Relaxed structures from a DFT study of the hcp Ru(10-10) / 6.9 C atoms per nm² / hcp Ru(10-10) junction

They can include metastable forms and reference structures, such as a clean host or a free molecule. Learned potentials proposed many of the starting structures, and made any amorphous part.

The stack (C4Ru100), relaxed in r2SCAN under constraints:
104
Lattice="6.8859 0 0 3.1518 8.3688 0 0 0 36" pbc="T T F"
Ru 5.824 0.837 6.5
Ru 3.7 2.511 6.5
Ru 1.576 4.184 6.5
Ru 6.338 5.858 6.5
Ru 4.214 7.532 6.5
Ru 3.443 0 7.281
Ru 1.319 1.674 7.281
Ru 6.081 3.348 7.281
Ru 3.957 5.021 7.281
Ru 8.719 6.695 7.281
Ru 0 0 8.842
Ru 4.762 1.674 8.842
Ru 2.638 3.348 8.842
Ru 7.4 5.021 8.842
Ru 5.276 6.695 8.842
Ru 2.381 0.837 9.623
Ru 7.143 2.511 9.623
Ru 5.019 4.184 9.623
Ru 2.895 5.858 9.623
Ru 7.657 7.532 9.623
Ru 5.823 0.841 11.184
Ru 3.696 2.515 11.186
Ru 1.576 4.185 11.19
Ru 6.342 5.856 11.186
Ru 4.217 7.532 11.183
Ru 3.441 0 11.961
Ru 1.315 1.67 11.971
Ru 6.081 3.346 11.965
Ru 3.955 5.019 11.963
Ru 8.719 6.697 11.971
Ru 4.772 1.663 13.537
Ru 2.641 3.339 13.535
Ru 7.389 5.02 13.535
Ru 5.258 6.696 13.534
Ru 10.034 8.364 13.567
Ru 2.394 0.838 14.316
Ru 7.15 2.52 14.315
Ru 5.018 4.191 14.316
Ru 2.891 5.851 14.296
Ru 7.654 7.536 14.293
Ru 5.817 0.864 15.837
Ru 4.229 7.525 15.843
Ru 3.682 2.517 15.882
Ru 1.578 4.177 15.921
Ru 6.356 5.863 15.878
Ru 1.309 1.627 16.637
Ru 6.045 3.355 16.632
Ru 3.441 0.004 16.659
Ru 3.994 5.033 16.651
Ru 8.729 6.758 16.663
C 2.483 3.024 17.501
C 7.146 4.815 17.498
C 5.162 0.128 17.737
C 3.651 6.706 17.74
Ru 6.336 1.525 18.602
Ru 4.204 3.148 18.58
Ru 2.068 4.763 18.576
Ru 6.802 6.488 18.588
Ru 4.752 8.166 18.606
Ru 9.219 7.344 19.317
Ru 3.963 0.635 19.357
Ru 1.828 2.288 19.401
Ru 6.568 3.995 19.395
Ru 4.441 5.658 19.361
Ru 0.495 0.632 20.923
Ru 5.25 2.314 20.922
Ru 3.143 3.985 20.946
Ru 7.906 5.67 20.943
Ru 5.779 7.33 20.923
Ru 2.872 1.49 21.701
Ru 7.649 3.157 21.671
Ru 5.539 4.825 21.704
Ru 3.407 6.501 21.703
Ru 8.155 8.182 21.703
Ru 6.33 1.482 23.267
Ru 4.204 3.152 23.276
Ru 2.078 4.824 23.267
Ru 6.842 6.502 23.274
Ru 4.716 8.174 23.273
Ru 9.22 7.336 24.048
Ru 3.949 0.637 24.052
Ru 1.822 2.311 24.054
Ru 6.58 3.989 24.055
Ru 4.455 5.665 24.052
Ru 0.502 0.641 25.615
Ru 5.264 2.315 25.615
Ru 3.14 3.989 25.615
Ru 7.902 5.663 25.615
Ru 5.778 7.336 25.615
Ru 2.883 1.478 26.396
Ru 7.645 3.152 26.396
Ru 5.521 4.826 26.396
Ru 3.397 6.499 26.396
Ru 8.159 8.173 26.396
Ru 6.326 1.478 27.957
Ru 4.202 3.152 27.957
Ru 2.078 4.826 27.957
Ru 6.84 6.499 27.957
Ru 4.716 8.173 27.957
Ru 3.945 0.641 28.738
Ru 1.821 2.315 28.738
Ru 6.583 3.989 28.738
Ru 4.459 5.663 28.738
Ru 9.221 7.336 28.738

The stack (C4Ru100), relaxed in r2SCAN under constraints:
104
Lattice="6.8859 0 0 3.1518 8.3688 0 0 0 36" pbc="T T F"
Ru 5.824 0.837 6.5
Ru 3.7 2.511 6.5
Ru 1.576 4.184 6.5
Ru 6.338 5.858 6.5
Ru 4.214 7.532 6.5
Ru 3.443 0 7.281
Ru 1.319 1.674 7.281
Ru 6.081 3.348 7.281
Ru 3.957 5.021 7.281
Ru 8.719 6.695 7.281
Ru 0 0 8.842
Ru 4.762 1.674 8.842
Ru 2.638 3.348 8.842
Ru 7.4 5.021 8.842
Ru 5.276 6.695 8.842
Ru 2.381 0.837 9.623
Ru 7.143 2.511 9.623
Ru 5.019 4.184 9.623
Ru 2.895 5.858 9.623
Ru 7.657 7.532 9.623
Ru 5.823 0.841 11.191
Ru 3.701 2.509 11.191
Ru 1.58 4.183 11.186
Ru 6.339 5.86 11.187
Ru 4.211 7.536 11.187
Ru 1.319 1.673 11.965
Ru 6.079 3.346 11.966
Ru 3.955 5.02 11.967
Ru 8.717 6.694 11.966
Ru 6.593 8.366 11.967
Ru 4.756 1.669 13.528
Ru 2.628 3.348 13.535
Ru 7.386 5.025 13.542
Ru 5.284 6.681 13.54
Ru 3.16 8.363 13.535
Ru 2.389 0.838 14.315
Ru 7.134 2.516 14.314
Ru 5.018 4.183 14.291
Ru 2.903 5.862 14.315
Ru 7.659 7.537 14.312
Ru 6.341 5.863 15.845
Ru 5.81 0.838 15.914
Ru 3.716 2.521 15.919
Ru 1.596 4.178 15.874
Ru 4.195 7.542 15.87
Ru 1.307 1.691 16.608
Ru 8.717 6.664 16.636
Ru 6.565 8.338 16.639
Ru 6.127 3.378 16.664
Ru 3.96 5.077 16.669
C 4.544 1.396 17.511
C 2.364 3.139 17.514
C 9.906 8.061 17.497
C 5.711 5.064 17.753
Ru 6.319 1.459 18.58
Ru 4.183 3.121 18.585
Ru 2.078 4.822 18.589
Ru 6.856 6.509 18.6
Ru 4.718 8.187 18.586
Ru 4.461 5.661 19.35
Ru 3.939 0.623 19.401
Ru 1.805 2.309 19.403
Ru 6.582 3.995 19.355
Ru 9.223 7.322 19.394
Ru 0.494 0.636 20.947
Ru 5.27 2.314 20.941
Ru 3.14 3.995 20.944
Ru 7.902 5.647 20.921
Ru 5.761 7.326 20.916
Ru 2.89 1.484 21.679
Ru 7.662 3.15 21.703
Ru 5.523 4.826 21.693
Ru 3.39 6.51 21.702
Ru 8.156 8.174 21.676
Ru 6.324 1.475 23.273
Ru 4.203 3.15 23.27
Ru 2.078 4.826 23.275
Ru 6.84 6.5 23.269
Ru 4.719 8.173 23.27
Ru 3.942 0.637 24.058
Ru 1.818 2.314 24.055
Ru 6.579 3.987 24.053
Ru 4.46 5.658 24.053
Ru 9.222 7.33 24.054
Ru 0.501 0.639 25.615
Ru 5.263 2.313 25.615
Ru 3.139 3.987 25.615
Ru 7.901 5.66 25.615
Ru 5.777 7.334 25.615
Ru 2.882 1.476 26.396
Ru 7.644 3.15 26.396
Ru 5.52 4.823 26.396
Ru 3.396 6.497 26.396
Ru 8.158 8.171 26.396
Ru 6.325 1.476 27.957
Ru 4.201 3.15 27.957
Ru 2.077 4.823 27.957
Ru 6.839 6.497 27.957
Ru 4.715 8.171 27.957
Ru 3.944 0.639 28.738
Ru 1.82 2.313 28.738
Ru 6.582 3.986 28.738
Ru 4.458 5.66 28.738
Ru 9.22 7.334 28.738

The stack (C4Ru100), relaxed in r2SCAN under constraints:
104
Lattice="6.8859 0 0 3.1518 8.3688 0 0 0 36" pbc="T T F"
Ru 5.824 0.837 6.5
Ru 3.7 2.511 6.5
Ru 1.576 4.184 6.5
Ru 6.338 5.858 6.5
Ru 4.214 7.532 6.5
Ru 3.443 0 7.281
Ru 1.319 1.674 7.281
Ru 6.081 3.348 7.281
Ru 3.957 5.021 7.281
Ru 8.719 6.695 7.281
Ru 0 0 8.842
Ru 4.762 1.674 8.842
Ru 2.638 3.348 8.842
Ru 7.4 5.021 8.842
Ru 5.276 6.695 8.842
Ru 2.381 0.837 9.623
Ru 7.143 2.511 9.623
Ru 5.019 4.184 9.623
Ru 2.895 5.858 9.623
Ru 7.657 7.532 9.623
Ru 5.826 0.836 11.183
Ru 3.701 2.512 11.18
Ru 8.46 4.188 11.183
Ru 6.335 5.86 11.184
Ru 4.217 7.531 11.185
Ru 3.441 0 11.968
Ru 1.32 1.674 11.965
Ru 6.076 3.345 11.968
Ru 3.955 5.019 11.969
Ru 8.718 6.692 11.962
Ru 6.868 0 13.535
Ru 7.406 5.008 13.536
Ru 5.273 6.692 13.545
Ru 4.754 1.666 13.559
Ru 2.639 3.344 13.562
Ru 2.374 0.836 14.298
Ru 7.149 2.514 14.292
Ru 5.035 4.192 14.322
Ru 2.894 5.871 14.317
Ru 7.655 7.523 14.295
Ru 5.839 0.841 15.835
Ru 3.705 2.527 15.838
Ru 8.459 4.197 15.845
Ru 6.335 5.857 15.889
Ru 4.214 7.523 15.883
Ru 3.94 5.01 16.638
Ru 8.718 6.696 16.65
Ru 3.46 0.029 16.654
Ru 1.325 1.69 16.659
Ru 6.078 3.332 16.652
C 5.084 6.454 17.486
C 5.28 0.011 17.724
C 3.099 1.754 17.727
C 7.776 3.458 17.742
Ru 6.337 1.458 18.631
Ru 4.23 3.181 18.599
Ru 2.079 4.855 18.602
Ru 6.835 6.442 18.569
Ru 4.668 8.14 18.574
Ru 3.927 0.629 19.319
Ru 1.834 2.311 19.325
Ru 6.6 3.977 19.368
Ru 4.454 5.656 19.393
Ru 9.199 7.341 19.364
Ru 0.51 0.633 20.924
Ru 5.255 2.312 20.924
Ru 3.136 3.981 20.926
Ru 7.893 5.657 20.923
Ru 5.777 7.335 20.947
Ru 2.888 1.481 21.711
Ru 7.635 3.156 21.704
Ru 5.511 4.838 21.698
Ru 3.409 6.494 21.696
Ru 8.168 8.17 21.703
Ru 6.325 1.477 23.272
Ru 4.203 3.153 23.271
Ru 2.078 4.825 23.272
Ru 6.841 6.498 23.271
Ru 4.716 8.172 23.272
Ru 3.943 0.641 24.047
Ru 1.82 2.309 24.047
Ru 6.584 3.983 24.051
Ru 4.456 5.659 24.051
Ru 9.215 7.335 24.052
Ru 0.501 0.639 25.615
Ru 5.263 2.313 25.615
Ru 3.139 3.987 25.615
Ru 7.901 5.66 25.615
Ru 5.777 7.334 25.615
Ru 2.882 1.476 26.396
Ru 7.644 3.15 26.396
Ru 5.52 4.823 26.396
Ru 3.396 6.497 26.396
Ru 8.158 8.171 26.396
Ru 6.325 1.476 27.957
Ru 4.201 3.15 27.957
Ru 2.077 4.823 27.957
Ru 6.839 6.497 27.957
Ru 4.715 8.171 27.957
Ru 3.944 0.639 28.738
Ru 1.82 2.313 28.738
Ru 6.582 3.987 28.738
Ru 4.458 5.66 28.738
Ru 9.22 7.334 28.738

The stack (C4Ru100), relaxed in r2SCAN under constraints:
104
Lattice="6.8859 0 0 3.1518 8.3688 0 0 0 36" pbc="T T F"
Ru 5.824 0.837 6.5
Ru 3.7 2.511 6.5
Ru 1.576 4.184 6.5
Ru 6.338 5.858 6.5
Ru 4.214 7.532 6.5
Ru 3.443 0 7.281
Ru 1.319 1.674 7.281
Ru 6.081 3.348 7.281
Ru 3.957 5.021 7.281
Ru 8.719 6.695 7.281
Ru 0 0 8.842
Ru 4.762 1.674 8.842
Ru 2.638 3.348 8.842
Ru 7.4 5.021 8.842
Ru 5.276 6.695 8.842
Ru 2.381 0.837 9.623
Ru 7.143 2.511 9.623
Ru 5.019 4.184 9.623
Ru 2.895 5.858 9.623
Ru 7.657 7.532 9.623
Ru 5.824 0.839 11.179
Ru 3.699 2.511 11.183
Ru 1.576 4.185 11.178
Ru 6.338 5.859 11.182
Ru 4.215 7.532 11.18
Ru 1.316 1.673 11.964
Ru 6.08 3.344 11.968
Ru 3.955 5.021 11.967
Ru 8.717 6.693 11.963
Ru 6.593 8.367 11.972
Ru 4.759 1.667 13.558
Ru 2.639 3.339 13.551
Ru 7.39 5.02 13.551
Ru 5.267 6.688 13.555
Ru 10.034 8.364 13.554
Ru 2.389 0.843 14.293
Ru 7.153 2.522 14.323
Ru 5.018 4.184 14.292
Ru 2.891 5.856 14.294
Ru 7.653 7.529 14.299
Ru 3.708 2.519 15.844
Ru 6.333 5.845 15.846
Ru 4.217 7.556 15.828
Ru 5.833 0.841 15.852
Ru 1.575 4.182 15.854
Ru 3.922 5.049 16.646
Ru 8.731 6.67 16.65
Ru 3.444 0.001 16.651
Ru 1.305 1.705 16.655
Ru 6.12 3.325 16.657
C 5.193 0.05 17.731
C 3.009 1.757 17.743
C 5.749 4.987 17.741
C 3.626 6.783 17.711
Ru 2.034 4.772 18.531
Ru 6.34 1.484 18.595
Ru 4.2 3.142 18.609
Ru 6.822 6.456 18.618
Ru 4.714 8.187 18.629
Ru 3.956 0.63 19.335
Ru 4.418 5.653 19.321
Ru 9.208 7.3 19.317
Ru 1.823 2.327 19.36
Ru 6.589 3.975 19.365
Ru 0.492 0.634 20.924
Ru 5.262 2.298 20.924
Ru 3.124 3.987 20.925
Ru 7.901 5.642 20.927
Ru 5.769 7.327 20.92
Ru 2.872 1.478 21.7
Ru 7.644 3.149 21.721
Ru 5.522 4.815 21.696
Ru 3.396 6.494 21.71
Ru 8.154 8.168 21.708
Ru 6.321 1.471 23.275
Ru 4.198 3.146 23.264
Ru 2.076 4.821 23.276
Ru 6.838 6.491 23.265
Ru 4.712 8.168 23.269
Ru 3.939 0.63 24.044
Ru 1.817 2.305 24.048
Ru 6.574 3.981 24.047
Ru 4.455 5.656 24.045
Ru 9.216 7.328 24.044
Ru 0.497 0.633 25.613
Ru 5.259 2.307 25.613
Ru 3.135 3.981 25.613
Ru 7.897 5.654 25.613
Ru 5.773 7.328 25.613
Ru 2.878 1.47 26.394
Ru 7.64 3.144 26.394
Ru 5.516 4.817 26.394
Ru 3.392 6.491 26.394
Ru 8.154 8.165 26.394
Ru 6.321 1.47 27.955
Ru 4.197 3.144 27.955
Ru 2.073 4.817 27.955
Ru 6.835 6.491 27.955
Ru 4.711 8.165 27.955
Ru 3.94 0.633 28.736
Ru 1.816 2.307 28.736
Ru 6.578 3.981 28.736
Ru 4.454 5.654 28.736
Ru 9.216 7.328 28.736

The stack (C4Ru100), relaxed in r2SCAN under constraints:
104
Lattice="6.8859 0 0 3.1518 8.3688 0 0 0 36" pbc="T T F"
Ru 5.824 0.837 6.5
Ru 3.7 2.511 6.5
Ru 1.576 4.184 6.5
Ru 6.338 5.858 6.5
Ru 4.214 7.532 6.5
Ru 3.443 0 7.281
Ru 1.319 1.674 7.281
Ru 6.081 3.348 7.281
Ru 3.957 5.021 7.281
Ru 8.719 6.695 7.281
Ru 0 0 8.842
Ru 4.762 1.674 8.842
Ru 2.638 3.348 8.842
Ru 7.4 5.021 8.842
Ru 5.276 6.695 8.842
Ru 2.381 0.837 9.623
Ru 7.143 2.511 9.623
Ru 5.019 4.184 9.623
Ru 2.895 5.858 9.623
Ru 7.657 7.532 9.623
Ru 5.828 0.83 11.201
Ru 3.708 2.509 11.183
Ru 1.577 4.187 11.187
Ru 6.327 5.861 11.188
Ru 4.206 7.535 11.198
Ru 1.335 1.693 11.942
Ru 6.084 3.355 11.985
Ru 3.952 5.019 11.976
Ru 8.707 6.68 11.961
Ru 6.594 8.366 11.985
Ru 4.746 1.696 13.535
Ru 5.291 6.656 13.543
Ru 10.03 8.353 13.451
Ru 2.639 3.368 13.562
Ru 7.424 5.048 13.561
Ru 2.469 0.797 14.282
Ru 7.086 2.588 14.282
Ru 5.007 4.163 14.344
Ru 2.886 5.845 14.319
Ru 7.649 7.524 14.344
C 0.679 0.847 15.159
Ru 3.697 2.483 15.923
Ru 8.443 4.173 15.883
Ru 6.313 5.871 15.903
Ru 5.772 0.856 16.02
Ru 4.199 7.453 15.996
Ru 6.061 3.408 16.694
Ru 3.933 4.951 16.727
Ru 8.673 6.67 16.721
Ru 6.611 8.331 16.699
Ru 1.335 1.712 16.838
C 4.93 1.949 17.537
C 5.461 6.906 17.531
C 2.189 4.971 17.778
Ru 5.36 0.202 18.61
Ru 3.183 1.894 18.625
Ru 5.856 5.225 18.614
Ru 3.698 6.966 18.612
Ru 7.949 3.546 18.659
Ru 0.823 1.06 19.417
Ru 5.586 2.731 19.422
Ru 3.465 4.425 19.393
Ru 8.226 6.075 19.392
Ru 6.117 7.762 19.422
Ru 9.543 7.762 20.938
Ru 4.265 1.059 20.979
Ru 2.156 2.735 20.951
Ru 6.895 4.417 20.957
Ru 4.784 6.073 20.971
Ru 1.886 0.213 21.705
Ru 6.646 1.898 21.707
Ru 4.525 3.556 21.727
Ru 2.401 5.244 21.722
Ru 7.146 6.919 21.723
Ru 5.331 0.221 23.3
Ru 3.202 1.893 23.298
Ru 7.966 3.567 23.302
Ru 5.841 5.24 23.298
Ru 3.719 6.918 23.299
Ru 0.825 1.058 24.089
Ru 5.584 2.734 24.082
Ru 3.46 4.407 24.082
Ru 8.226 6.08 24.082
Ru 6.101 7.752 24.081
Ru 4.266 1.058 25.642
Ru 2.142 2.732 25.642
Ru 6.904 4.406 25.642
Ru 4.78 6.079 25.642
Ru 9.542 7.753 25.642
Ru 1.885 0.221 26.423
Ru 6.647 1.895 26.423
Ru 4.523 3.569 26.423
Ru 2.399 5.242 26.423
Ru 7.161 6.916 26.423
Ru 5.328 0.221 27.984
Ru 3.204 1.895 27.984
Ru 7.966 3.569 27.984
Ru 5.842 5.242 27.984
Ru 3.718 6.916 27.984
Ru 0.823 1.058 28.765
Ru 5.585 2.732 28.765
Ru 3.461 4.406 28.765
Ru 8.223 6.079 28.765
Ru 6.099 7.753 28.765

The stack (C4Ru100), relaxed in r2SCAN under constraints:
104
Lattice="6.8859 0 0 3.1518 8.3688 0 0 0 36" pbc="T T F"
Ru 5.824 0.837 6.5
Ru 3.7 2.511 6.5
Ru 1.576 4.184 6.5
Ru 6.338 5.858 6.5
Ru 4.214 7.532 6.5
Ru 3.443 0 7.281
Ru 1.319 1.674 7.281
Ru 6.081 3.348 7.281
Ru 3.957 5.021 7.281
Ru 8.719 6.695 7.281
Ru 0 0 8.842
Ru 4.762 1.674 8.842
Ru 2.638 3.348 8.842
Ru 7.4 5.021 8.842
Ru 5.276 6.695 8.842
Ru 2.381 0.837 9.623
Ru 7.143 2.511 9.623
Ru 5.019 4.184 9.623
Ru 2.895 5.858 9.623
Ru 7.657 7.532 9.623
Ru 5.825 0.837 11.177
Ru 3.7 2.514 11.189
Ru 1.575 4.184 11.178
Ru 6.341 5.861 11.186
Ru 4.213 7.533 11.188
Ru 1.313 1.675 11.967
Ru 6.077 3.344 11.973
Ru 3.956 5.022 11.959
Ru 8.721 6.693 11.982
Ru 6.597 8.366 11.967
Ru 4.753 1.666 13.537
Ru 2.628 3.323 13.521
Ru 7.386 5.021 13.541
Ru 5.277 6.688 13.53
Ru 0.007 0.014 13.551
Ru 2.385 0.828 14.274
Ru 7.127 2.514 14.344
Ru 5.035 4.18 14.301
Ru 2.898 5.884 14.307
Ru 7.661 7.545 14.326
C 3.511 4.428 15.711
Ru 3.684 2.46 15.839
Ru 6.408 5.876 15.841
Ru 4.236 7.624 15.845
Ru 5.804 0.848 15.904
Ru 8.435 4.183 15.878
Ru 1.28 1.696 16.714
Ru 6.047 3.33 16.721
Ru 8.73 6.705 16.687
Ru 6.592 8.332 16.714
Ru 4.29 5.467 17.137
C 7.265 4.746 17.481
C 9.814 8.174 17.509
C 3.046 1.69 17.766
Ru 6.208 1.431 18.605
Ru 2.037 4.754 18.622
Ru 6.678 6.403 18.568
Ru 4.635 7.983 18.583
Ru 4.145 3.105 18.674
Ru 3.84 0.538 19.368
Ru 1.745 2.217 19.384
Ru 6.516 3.904 19.425
Ru 9.108 7.253 19.422
Ru 4.371 5.563 19.568
Ru 5.183 2.224 20.946
Ru 0.418 0.562 20.965
Ru 3.043 3.899 20.978
Ru 7.821 5.58 20.97
Ru 5.699 7.25 20.972
Ru 2.794 1.389 21.726
Ru 7.555 3.075 21.728
Ru 3.303 6.435 21.747
Ru 8.092 8.091 21.725
Ru 5.455 4.73 21.751
Ru 6.242 1.395 23.306
Ru 4.115 3.064 23.316
Ru 1.989 4.741 23.313
Ru 6.761 6.417 23.312
Ru 4.633 8.093 23.309
Ru 3.858 0.558 24.096
Ru 1.739 2.228 24.094
Ru 6.5 3.898 24.102
Ru 4.373 5.578 24.101
Ru 9.134 7.257 24.099
Ru 0.417 0.557 25.657
Ru 5.179 2.23 25.657
Ru 3.055 3.904 25.657
Ru 7.817 5.578 25.657
Ru 5.693 7.252 25.657
Ru 2.798 1.394 26.438
Ru 7.56 3.067 26.438
Ru 5.436 4.741 26.438
Ru 3.312 6.415 26.438
Ru 8.074 8.089 26.438
Ru 6.241 1.394 27.999
Ru 4.117 3.067 27.999
Ru 1.993 4.741 27.999
Ru 6.755 6.415 27.999
Ru 4.631 8.089 27.999
Ru 3.86 0.557 28.779
Ru 1.736 2.23 28.779
Ru 6.498 3.904 28.779
Ru 4.374 5.578 28.779
Ru 9.136 7.252 28.779

The stack (C4Ru100), relaxed in r2SCAN under constraints:
104
Lattice="6.8859 0 0 3.1518 8.3688 0 0 0 36" pbc="T T F"
Ru 5.824 0.837 6.5
Ru 3.7 2.511 6.5
Ru 1.576 4.184 6.5
Ru 6.338 5.858 6.5
Ru 4.214 7.532 6.5
Ru 3.443 0 7.281
Ru 1.319 1.674 7.281
Ru 6.081 3.348 7.281
Ru 3.957 5.021 7.281
Ru 8.719 6.695 7.281
Ru 0 0 8.842
Ru 4.762 1.674 8.842
Ru 2.638 3.348 8.842
Ru 7.4 5.021 8.842
Ru 5.276 6.695 8.842
Ru 2.381 0.837 9.623
Ru 7.143 2.511 9.623
Ru 5.019 4.184 9.623
Ru 2.895 5.858 9.623
Ru 7.657 7.532 9.623
Ru 5.824 0.837 11.185
Ru 3.704 2.512 11.188
Ru 8.46 4.184 11.185
Ru 6.34 5.859 11.186
Ru 4.215 7.53 11.185
Ru 1.321 1.669 11.965
Ru 6.08 3.352 11.976
Ru 3.96 5.022 11.967
Ru 8.716 6.691 11.973
Ru 6.594 8.367 11.976
Ru 4.758 1.67 13.543
Ru 2.627 3.35 13.51
Ru 3.167 8.349 13.527
Ru 7.398 5.025 13.559
Ru 5.265 6.699 13.557
Ru 2.375 0.849 14.302
Ru 7.161 2.51 14.295
Ru 5 4.203 14.322
Ru 2.896 5.848 14.305
Ru 7.663 7.525 14.32
Ru 5.862 0.777 15.839
Ru 3.66 2.523 15.833
Ru 1.594 4.189 15.884
Ru 6.334 5.884 15.9
Ru 4.219 7.535 15.871
Ru 6.081 3.349 16.571
Ru 1.288 1.697 16.688
Ru 3.941 5.018 16.709
Ru 8.706 6.707 16.698
Ru 6.656 8.351 16.704
C 4.927 1.83 17.243
C 7.146 4.709 17.525
C 3.559 6.714 17.779
C 2.626 1.225 18.062
Ru 6.265 1.357 18.617
Ru 4.049 3.072 18.601
Ru 1.999 4.716 18.607
Ru 6.764 6.405 18.596
Ru 4.624 8.074 18.734
Ru 6.486 3.888 19.434
Ru 4.371 5.539 19.405
Ru 9.111 7.234 19.421
Ru 3.893 0.532 19.472
Ru 1.691 2.277 19.466
Ru 0.392 0.544 21.009
Ru 5.178 2.205 21.002
Ru 3.042 3.898 20.985
Ru 7.809 5.575 21
Ru 5.705 7.22 20.983
Ru 5.44 4.724 21.747
Ru 3.307 6.398 21.745
Ru 2.795 1.385 21.761
Ru 7.538 3.074 21.778
Ru 8.078 8.073 21.795
Ru 6.232 1.385 23.34
Ru 4.111 3.056 23.329
Ru 1.989 4.732 23.332
Ru 6.745 6.401 23.337
Ru 4.625 8.071 23.328
Ru 3.849 0.542 24.116
Ru 1.729 2.218 24.12
Ru 6.49 3.893 24.119
Ru 4.365 5.564 24.118
Ru 9.13 7.239 24.119
Ru 0.41 0.544 25.681
Ru 5.172 2.217 25.681
Ru 3.048 3.891 25.681
Ru 7.81 5.565 25.681
Ru 5.686 7.239 25.681
Ru 2.791 1.38 26.462
Ru 7.553 3.054 26.462
Ru 5.429 4.728 26.462
Ru 3.305 6.402 26.462
Ru 8.067 8.075 26.462
Ru 6.234 1.38 28.023
Ru 4.11 3.054 28.023
Ru 1.986 4.728 28.023
Ru 6.748 6.402 28.023
Ru 4.624 8.075 28.023
Ru 3.853 0.544 28.804
Ru 1.729 2.217 28.804
Ru 6.491 3.891 28.804
Ru 4.367 5.565 28.804
Ru 9.129 7.239 28.804

The stack (C4Ru100), relaxed in r2SCAN under constraints:
104
Lattice="6.8859 0 0 3.1518 8.3688 0 0 0 36" pbc="T T F"
Ru 5.824 0.837 6.5
Ru 3.7 2.511 6.5
Ru 1.576 4.184 6.5
Ru 6.338 5.858 6.5
Ru 4.214 7.532 6.5
Ru 3.443 0 7.281
Ru 1.319 1.674 7.281
Ru 6.081 3.348 7.281
Ru 3.957 5.021 7.281
Ru 8.719 6.695 7.281
Ru 0 0 8.842
Ru 4.762 1.674 8.842
Ru 2.638 3.348 8.842
Ru 7.4 5.021 8.842
Ru 5.276 6.695 8.842
Ru 2.381 0.837 9.623
Ru 7.143 2.511 9.623
Ru 5.019 4.184 9.623
Ru 2.895 5.858 9.623
Ru 7.657 7.532 9.623
Ru 5.827 0.835 11.182
Ru 3.698 2.515 11.18
Ru 8.46 4.187 11.189
Ru 6.336 5.857 11.191
Ru 4.219 7.525 11.184
Ru 1.32 1.674 11.971
Ru 6.081 3.346 11.972
Ru 3.956 5.02 11.984
Ru 8.716 6.691 11.964
Ru 6.595 8.366 11.974
Ru 4.752 1.68 13.544
Ru 2.649 3.335 13.545
Ru 7.404 5.016 13.541
Ru 5.262 6.698 13.537
Ru 10.033 8.362 13.518
Ru 2.376 0.833 14.29
Ru 7.159 2.516 14.318
Ru 5.018 4.195 14.314
Ru 2.895 5.857 14.337
Ru 7.652 7.523 14.314
Ru 5.823 0.811 15.728
Ru 3.69 2.513 15.843
Ru 8.453 4.212 15.89
Ru 6.344 5.879 15.93
Ru 4.235 7.54 15.893
Ru 3.925 4.988 16.644
Ru 3.523 0.035 16.717
Ru 1.3 1.673 16.705
Ru 6.062 3.29 16.707
Ru 8.745 6.773 16.718
C 7.266 4.805 17.445
C 4.983 6.428 17.51
C 3.052 1.69 17.749
Ru 5.888 0.853 18.227
C 7.029 2.361 18.307
Ru 4.128 3.1 18.636
Ru 2.053 4.763 18.597
Ru 6.754 6.431 18.615
Ru 4.577 8.048 18.601
Ru 1.792 2.246 19.398
Ru 6.518 3.934 19.409
Ru 4.386 5.577 19.439
Ru 3.752 0.536 19.458
Ru 9.132 7.149 19.509
Ru 0.393 0.534 20.965
Ru 5.175 2.21 20.958
Ru 3.043 3.896 20.965
Ru 7.8 5.551 21.016
Ru 5.688 7.231 21.009
Ru 2.795 1.387 21.749
Ru 5.429 4.722 21.727
Ru 7.541 3.049 21.751
Ru 3.32 6.408 21.755
Ru 8.076 8.081 21.754
Ru 6.232 1.378 23.322
Ru 4.12 3.048 23.292
Ru 1.987 4.727 23.322
Ru 6.745 6.393 23.316
Ru 4.614 8.085 23.303
Ru 3.846 0.539 24.101
Ru 1.73 2.218 24.105
Ru 6.491 3.882 24.1
Ru 4.366 5.556 24.111
Ru 9.125 7.238 24.103
Ru 0.409 0.54 25.664
Ru 5.171 2.214 25.664
Ru 3.047 3.888 25.664
Ru 7.809 5.561 25.664
Ru 5.685 7.235 25.664
Ru 2.79 1.377 26.445
Ru 7.552 3.051 26.445
Ru 5.428 4.724 26.445
Ru 3.304 6.398 26.445
Ru 8.066 8.072 26.445
Ru 6.233 1.377 28.006
Ru 4.109 3.051 28.006
Ru 1.985 4.724 28.006
Ru 6.747 6.398 28.006
Ru 4.623 8.072 28.006
Ru 3.852 0.54 28.787
Ru 1.728 2.214 28.787
Ru 6.49 3.888 28.787
Ru 4.366 5.561 28.787
Ru 9.128 7.235 28.787
